Relaxed structures: Pnma Ca2SiO4(100) on P42/mcm AgTaF6(102)

2 cells of Ca2SiO4(100) on 1 of AgTaF6(102), with [001] along [010]; the film is strained by +0.6% and −2.4% in the plane and +1.0% along its normal. The learned potential PET-MAD placed the film on the substrate, for up to three pairs of terminations. DFT then relaxed up to 6 Å on each side of the interface, with the rest of the substrate held and the rest of the film rigid, and the same atoms of each slab alone.

The interface (12 Ag, 32 Ca, 72 F, 64 O, 16 Si and 12 Ta atoms), relaxed in r2SCAN+rVV10:
208
Lattice="4.9509 0 0 0 13.5685 0 0 0 56" pbc="T T F"
F 3.425 0.678 6.572
F 1.529 7.424 6.553
F 3.648 5.95 7.551
F 1.317 12.745 7.552
F 3.524 8.758 7.717
F 1.431 1.985 7.751
Ta 2.535 0.473 8.199
Ta 2.424 7.249 8.183
Ag 0.07 3.769 8.521
Ag 4.858 10.542 8.534
F 1.269 5.816 8.717
F 3.698 12.606 8.713
F 1.169 8.448 9.038
F 3.79 1.663 9.069
F 1.616 0.422 9.895
F 3.34 7.22 9.88
F 3.346 4.402 10.091
F 1.604 11.178 10.089
F 1.073 3.183 10.836
F 3.873 9.955 10.84
F 1.515 5.771 11.484
F 3.441 12.544 11.477
Ag 0.061 0.762 11.61
Ag 4.875 7.537 11.618
Ta 2.458 4.142 11.76
Ta 2.49 10.922 11.761
F 3.405 2.506 11.991
F 1.541 9.286 11.993
F 3.829 5.083 12.681
F 1.121 11.867 12.681
F 1.516 3.879 13.388
F 3.435 10.664 13.388
F 1.516 1.138 13.506
F 3.435 7.923 13.506
F 1.121 6.719 14.214
F 3.829 13.504 14.214
F 3.435 2.539 14.819
F 1.516 9.323 14.819
Ta 2.475 0.923 15.14
Ag 0 4.315 15.14
Ta 2.475 7.708 15.14
Ag 0 11.1 15.14
F 3.435 6.091 15.461
F 1.516 12.876 15.461
F 1.121 1.911 16.066
F 3.829 8.696 16.066
F 3.435 0.708 16.773
F 1.516 7.492 16.773
F 1.516 4.751 16.891
F 3.435 11.536 16.891
F 3.829 3.548 17.599
F 1.121 10.332 17.599
F 3.435 6.152 18.204
F 1.516 12.936 18.204
Ag 0 1.144 18.525
Ta 2.475 4.536 18.525
Ag 0 7.928 18.525
Ta 2.475 11.32 18.525
F 1.516 2.92 18.846
F 3.435 9.704 18.846
F 1.121 5.524 19.451
F 3.829 12.309 19.451
F 3.435 4.321 20.158
F 1.516 11.105 20.158
F 3.435 1.58 20.276
F 1.516 8.364 20.276
F 1.121 0.377 20.984
F 3.829 7.161 20.984
F 1.342 2.987 21.446
F 3.671 9.768 21.421
Ag 0.156 4.99 21.721
Ag 4.888 11.752 21.764
Ta 2.414 1.486 21.905
Ta 2.56 8.299 21.902
F 1.5 6.795 22.444
F 3.333 13.436 22.395
F 3.722 2.63 22.645
F 1.351 9.543 22.674
F 3.569 5.317 23.533
F 3.496 8.108 23.519
F 1.518 1.392 23.555
F 1.075 12.333 23.826
F 3.444 10.956 24.187
F 1.198 4.315 24.308
Ta 2.766 4.877 25.153
Ta 2.295 12.011 25.199
F 3.39 13.526 25.169
F 3.376 3.105 25.365
F 2.106 6.619 25.562
F 1.128 10.63 25.903
F 4.409 5.425 26.04
F 1.224 13.099 26.445
F 3.247 11.49 26.835
F 2.115 4.525 27.01
Ag 2.785 1.476 27.294
Ag 2.775 8.211 27.323
Ca 0.244 11.61 28.013
Ca 0.171 4.808 28.129
O 4.353 2.766 28.636
O 4.365 9.543 28.609
O 4.345 0.051 28.666
O 4.348 6.843 28.67
Si 0.005 1.409 29.347
Si 0.013 8.205 29.346
O 1.62 1.424 29.429
O 1.629 8.207 29.427
O 1.37 4.827 30.012
O 1.359 11.595 29.971
Ca 2.825 3.102 30.439
Ca 2.847 9.904 30.419
Ca 2.837 13.308 30.429
Ca 2.835 6.539 30.469
O 4.306 1.431 30.875
O 4.317 8.227 30.872
Si 0.718 4.819 31.535
O 4.052 4.817 31.47
Si 0.721 11.598 31.507
O 4.055 11.597 31.47
O 1.375 10.286 32.245
O 1.366 12.911 32.249
O 1.363 3.504 32.272
O 1.358 6.134 32.28
Ca 0.419 1.42 32.89
Ca 0.422 8.22 32.896
Ca 2.899 4.817 33.582
Ca 2.899 11.601 33.582
O 3.845 0.115 34.218
O 3.844 2.732 34.216
O 3.845 6.899 34.218
O 3.844 9.517 34.216
O 1.574 1.425 34.997
Si 3.193 1.424 34.962
O 1.574 8.209 34.997
Si 3.193 8.208 34.962
O 1.855 4.816 35.62
O 1.855 11.601 35.62
Ca 0.364 3.12 36.055
Ca 0.366 6.513 36.056
Ca 0.364 9.905 36.055
Ca 0.366 13.297 36.056
O 3.826 1.425 36.491
O 3.826 8.209 36.491
Si 2.488 4.816 37.149
O 4.106 4.816 37.114
Si 2.488 11.6 37.149
O 4.106 11.601 37.114
O 1.836 3.507 37.894
O 1.836 6.124 37.895
O 1.836 10.292 37.894
O 1.836 12.909 37.895
Ca 2.782 1.424 38.53
Ca 2.782 8.209 38.53
Ca 0.306 4.816 39.224
Ca 0.306 11.6 39.224
O 4.313 0.115 39.859
O 4.311 2.733 39.86
O 4.313 6.899 39.859
O 4.311 9.517 39.86
Si 0.012 1.424 40.604
O 1.631 1.425 40.639
Si 0.012 8.208 40.604
O 1.631 8.209 40.639
O 1.351 4.816 41.263
O 1.351 11.6 41.263
Ca 2.841 3.12 41.7
Ca 2.84 6.511 41.696
Ca 2.841 9.904 41.7
Ca 2.84 13.296 41.696
O 4.33 1.423 42.133
O 4.33 8.207 42.133
Si 0.717 4.816 42.792
O 4.05 4.816 42.757
Si 0.717 11.6 42.792
O 4.05 11.601 42.757
O 1.37 3.507 43.536
O 1.368 6.125 43.537
O 1.37 10.291 43.536
O 1.368 12.909 43.537
Ca 0.424 1.424 44.172
Ca 0.424 8.208 44.172
Ca 2.88 4.817 44.877
Ca 2.88 11.602 44.877
O 3.822 0.115 45.457
O 3.822 2.733 45.455
O 3.822 6.899 45.457
O 3.822 9.518 45.455
Si 3.186 1.424 46.192
Si 3.186 8.209 46.192
O 1.576 1.425 46.308
O 1.576 8.209 46.308
O 1.772 4.816 46.867
O 1.772 11.601 46.867
Ca 0.317 3.177 47.291
Ca 0.318 6.457 47.293
Ca 0.317 9.961 47.291
Ca 0.318 13.241 47.293
O 3.865 1.425 47.721
O 3.865 8.21 47.721
O 4.032 4.816 48.222
O 4.032 11.6 48.222
Si 2.437 4.817 48.402
Si 2.437 11.601 48.402
O 1.863 3.434 49.088
O 1.865 6.202 49.086
O 1.863 10.218 49.088
O 1.865 12.986 49.086
Ca 2.612 1.427 49.447
Ca 2.612 8.211 49.447

The strained slab of Pnma Ca2SiO4(100) alone (32 Ca, 64 O and 16 Si atoms), relaxed in r2SCAN+rVV10:
112
Lattice="4.9509 0 0 0 13.5685 0 0 0 34.56" pbc="T T F"
Ca 0.139 4.826 6.719
Ca 0.14 11.611 6.719
O 4.346 0.049 7.065
O 4.346 2.819 7.065
O 4.345 6.833 7.065
O 4.346 9.604 7.066
Si 4.919 1.434 7.751
Si 4.919 8.218 7.751
O 1.565 1.434 7.924
O 1.565 8.219 7.925
O 1.397 4.826 8.431
O 1.396 11.61 8.431
Ca 2.799 3.073 8.86
Ca 2.798 6.579 8.86
Ca 2.799 9.858 8.86
Ca 2.799 13.363 8.86
O 4.254 1.434 9.285
O 4.254 8.218 9.286
O 4.054 4.826 9.838
O 4.054 11.611 9.839
Si 0.714 4.826 9.958
Si 0.714 11.611 9.958
O 1.351 3.515 10.695
O 1.351 6.137 10.695
O 1.351 10.3 10.695
O 1.351 12.921 10.695
Ca 0.406 1.434 11.286
Ca 0.406 8.218 11.286
Ca 2.901 4.826 11.985
Ca 2.901 11.611 11.985
O 3.846 0.125 12.621
O 3.846 2.742 12.619
O 3.846 6.909 12.621
O 3.846 9.527 12.619
O 1.576 1.434 13.4
Si 3.195 1.434 13.365
O 1.576 8.218 13.4
Si 3.195 8.218 13.365
O 1.856 4.826 14.023
O 1.856 11.61 14.023
Ca 0.366 3.13 14.458
Ca 0.367 6.523 14.459
Ca 0.366 9.914 14.458
Ca 0.367 13.307 14.459
O 3.828 1.434 14.894
O 3.828 8.219 14.894
O 4.108 4.826 15.517
O 4.108 11.61 15.517
Si 2.49 4.826 15.552
Si 2.49 11.61 15.552
O 1.838 3.517 16.297
O 1.838 6.134 16.298
O 1.838 10.301 16.297
O 1.838 12.918 16.298
Ca 2.784 1.434 16.933
Ca 2.784 8.218 16.933
Ca 0.308 4.825 17.627
Ca 0.308 11.61 17.627
O 4.315 0.125 18.262
O 4.313 2.743 18.263
O 4.315 6.909 18.262
O 4.313 9.527 18.263
Si 0.014 1.434 19.007
O 1.633 1.434 19.042
Si 0.014 8.218 19.007
O 1.633 8.218 19.042
O 1.352 4.826 19.666
O 1.352 11.61 19.666
Ca 2.842 3.13 20.103
Ca 2.842 6.521 20.099
Ca 2.842 9.914 20.103
Ca 2.842 13.305 20.099
O 4.332 1.433 20.536
O 4.332 8.217 20.536
Si 0.719 4.826 21.195
O 4.051 4.826 21.16
Si 0.719 11.61 21.195
O 4.051 11.61 21.16
O 1.371 3.517 21.939
O 1.37 6.134 21.94
O 1.371 10.301 21.939
O 1.37 12.919 21.94
Ca 0.426 1.433 22.575
Ca 0.426 8.218 22.575
Ca 2.882 4.827 23.28
Ca 2.882 11.611 23.28
O 3.824 0.124 23.86
O 3.824 2.743 23.857
O 3.824 6.909 23.86
O 3.824 9.527 23.857
Si 3.188 1.434 24.595
Si 3.188 8.218 24.595
O 1.577 1.435 24.711
O 1.577 8.219 24.711
O 1.774 4.826 25.27
O 1.774 11.61 25.27
Ca 0.319 3.187 25.694
Ca 0.32 6.467 25.696
Ca 0.319 9.971 25.694
Ca 0.32 13.251 25.696
O 3.867 1.435 26.123
O 3.867 8.219 26.123
O 4.034 4.825 26.625
O 4.034 11.61 26.625
Si 2.439 4.827 26.805
Si 2.439 11.611 26.805
O 1.865 3.444 27.491
O 1.867 6.212 27.488
O 1.865 10.228 27.491
O 1.867 12.996 27.488
Ca 2.614 1.437 27.849
Ca 2.614 8.221 27.849
